Relaxed point defects in K3TmV2O8 (P-3m1)

Each is one defect in a periodic cell, named by the atoms that it adds and removes. Nearby atoms may have rearranged, and its site needn't be the most stable one. Unless it was free, the lattice is the bulk crystal's, which may come from another functional.

N in place of one O atom (K12NO31Tm4V8, charge +1), loosely relaxed in r2SCAN:
56
Lattice="-5.8706 0 7.4908 -5.8706 0 -7.4908 0 -10.1682 0" pbc="T T T"
O -5.897 -3.732 -7.251
V -5.886 -3.438 -5.614
O -7.378 -9.248 -5.46
O -5.898 -1.733 -5.292
K -5.814 -6.81 -5.118
O -4.286 -9.268 -5.027
O -7.267 -4.203 -4.881
O -4.465 -4.142 -4.909
Tm -5.9 -0.044 -3.93
Tm -8.832 -5.089 -3.615
O -4.411 -1.056 -2.664
O -7.461 -0.877 -2.657
O -5.776 -8.531 -2.455
K -8.772 -8.498 -2.385
O -4.266 -6.136 -2.386
K -2.811 -8.573 -2.26
K -5.835 -3.486 -2.33
O -2.885 -3.41 -2.29
O -8.801 -3.347 -2.327
N -7.112 -6.071 -2.109
V -2.993 -1.715 -1.893
V -5.63 -6.968 -1.771
V -8.78 -1.678 -1.849
O -6.831 -6.13 -0.681
O -3.112 -1.432 -0.263
O -0.257 -6.882 -0.176
O -8.584 -1.587 -0.202
K -5.864 -0.436 -0.064
K -11.44 -10.019 -0.024
K -2.573 -5.116 0.026
K -9.092 -4.863 0.12
O -8.845 -8.521 0.171
O -3.602 -7.971 0.238
O -5.653 -3.359 0.218
V -8.757 -8.459 1.821
V -3.007 -8.381 1.788
V -5.809 -3.412 1.862
K -5.897 -6.779 2.181
K -2.913 -1.679 2.295
O -7.309 -9.247 2.393
O -8.769 -6.807 2.38
O -7.303 -4.151 2.36
K -8.772 -1.67 2.364
O -5.776 -1.787 2.466
O -4.228 -9.298 2.577
O -4.489 -4.312 2.576
O -2.816 -6.905 2.679
Tm -8.722 -5.078 3.742
Tm -5.854 -0.02 3.753
O -7.125 -5.952 4.915
O -7.458 -0.913 4.952
O -5.804 -8.429 5.05
K -5.867 -3.357 5.158
O -4.396 -0.932 5.15
O -4.339 -6.005 5.298
V -5.83 -6.812 5.68

N in place of one O atom (K12NO31Tm4V8, charge +3), loosely relaxed in r2SCAN:
56
Lattice="-5.8706 0 7.4908 -5.8706 0 -7.4908 0 -10.1682 0" pbc="T T T"
O -5.837 -3.676 -7.243
V -5.88 -3.456 -5.599
O -4.43 -9.25 -5.332
O -5.965 -1.756 -5.229
K -5.849 -6.813 -5.1
O -7.251 -4.303 -4.926
O -4.475 -4.16 -4.872
Tm -5.843 -0.043 -3.974
O -4.304 -0.942 -2.811
O -7.401 -0.809 -2.665
K -2.612 -8.596 -2.373
K -8.815 -8.541 -2.387
O -8.715 -3.354 -2.433
K -5.828 -3.382 -2.41
O -5.627 -8.465 -2.338
O -2.907 -3.364 -2.29
O -4.204 -6.11 -2.141
V -8.745 -1.676 -1.95
V -2.984 -1.667 -1.914
V -5.114 -7.245 -1.308
N -6.723 -6.151 -1.274
O -8.685 -1.556 -0.299
O -3.263 -1.395 -0.304
O -6.645 -6.585 -0.117
K -6.007 -0.433 -0.1
K -11.549 -0.078 -0.129
O -3.958 -7.874 0.019
K -2.468 -4.984 -0.022
K -9.07 -4.799 0.092
O -5.969 -3.445 0.132
O -8.476 -8.275 0.181
V -3.15 -8.345 1.643
V -8.797 -8.431 1.814
V -5.93 -3.405 1.784
O -1.688 -9.194 1.852
K -2.96 -1.638 2.234
O -5.887 -1.768 2.349
K -8.816 -1.677 2.281
O -4.342 -9.252 2.423
O -4.525 -4.261 2.403
O -7.343 -4.18 2.414
O -2.949 -6.903 2.537
K -5.963 -6.806 2.478
O -7.485 -9.294 2.556
O -8.87 -6.87 2.568
Tm -3.095 -4.992 3.692
Tm -5.887 -0.057 3.72
Tm -8.726 -5.061 3.799
O -5.75 -8.415 5.009
O -7.071 -5.937 4.95
O -4.331 -0.946 4.961
O -7.357 -0.926 5.083
O -4.237 -6.028 5.225
K -5.873 -3.335 5.153
V -5.747 -6.805 5.678
O -6.004 -6.875 7.312

N in place of one O atom (K12NO31Tm4V8, charge +2, atomic moments summing to 0.7 μB), loosely relaxed in r2SCAN:
56
Lattice="-5.8706 0 7.4908 -5.8706 0 -7.4908 0 -10.1682 0" pbc="T T T"
O -5.842 -3.713 -7.225
V -5.87 -3.436 -5.589
O -5.968 -1.728 -5.26
O -4.438 -9.206 -5.136
K -5.877 -6.817 -5.088
O -7.224 -4.283 -4.878
O -4.448 -4.099 -4.859
Tm -5.813 -0.087 -3.876
O -4.319 -1.077 -2.783
O -7.425 -0.818 -2.638
K -8.72 -8.459 -2.402
K -5.82 -3.545 -2.352
O -8.734 -3.348 -2.412
O -5.622 -8.568 -2.311
K -2.646 -8.615 -2.321
O -4.202 -6.155 -2.267
O -2.835 -3.426 -2.263
V -8.767 -1.675 -1.921
V -2.96 -1.733 -1.897
N -6.809 -6.213 -1.47
V -5.193 -7.212 -1.385
O -8.702 -1.573 -0.269
O -3.229 -1.456 -0.288
O -0.187 -6.848 -0.189
O -6.543 -6.522 -0.192
K -11.394 -10.085 -0.079
K -6.001 -0.403 -0.077
O -3.997 -7.818 0.014
K -2.509 -5.021 0.003
K -9.001 -4.899 0.101
O -8.779 -8.511 0.168
O -5.898 -3.324 0.166
V -3.195 -8.299 1.6
O -1.733 -9.15 1.715
V -8.836 -8.436 1.818
V -5.896 -3.369 1.814
K -8.789 -1.677 2.305
K -2.938 -1.583 2.251
O -4.352 -9.239 2.418
O -8.852 -6.792 2.391
K -5.971 -6.767 2.365
O -4.49 -4.225 2.44
O -7.322 -4.149 2.406
O -5.871 -1.745 2.409
O -7.462 -9.251 2.526
O -2.953 -6.873 2.532
Tm -3.069 -5.004 3.726
Tm -5.885 -0.016 3.731
Tm -8.724 -5.09 3.768
O -7.072 -5.97 4.894
O -5.733 -8.424 5.043
O -4.347 -0.937 4.991
O -7.377 -0.933 5.06
O -4.261 -6.008 5.239
K -5.853 -3.341 5.176
V -5.76 -6.803 5.67
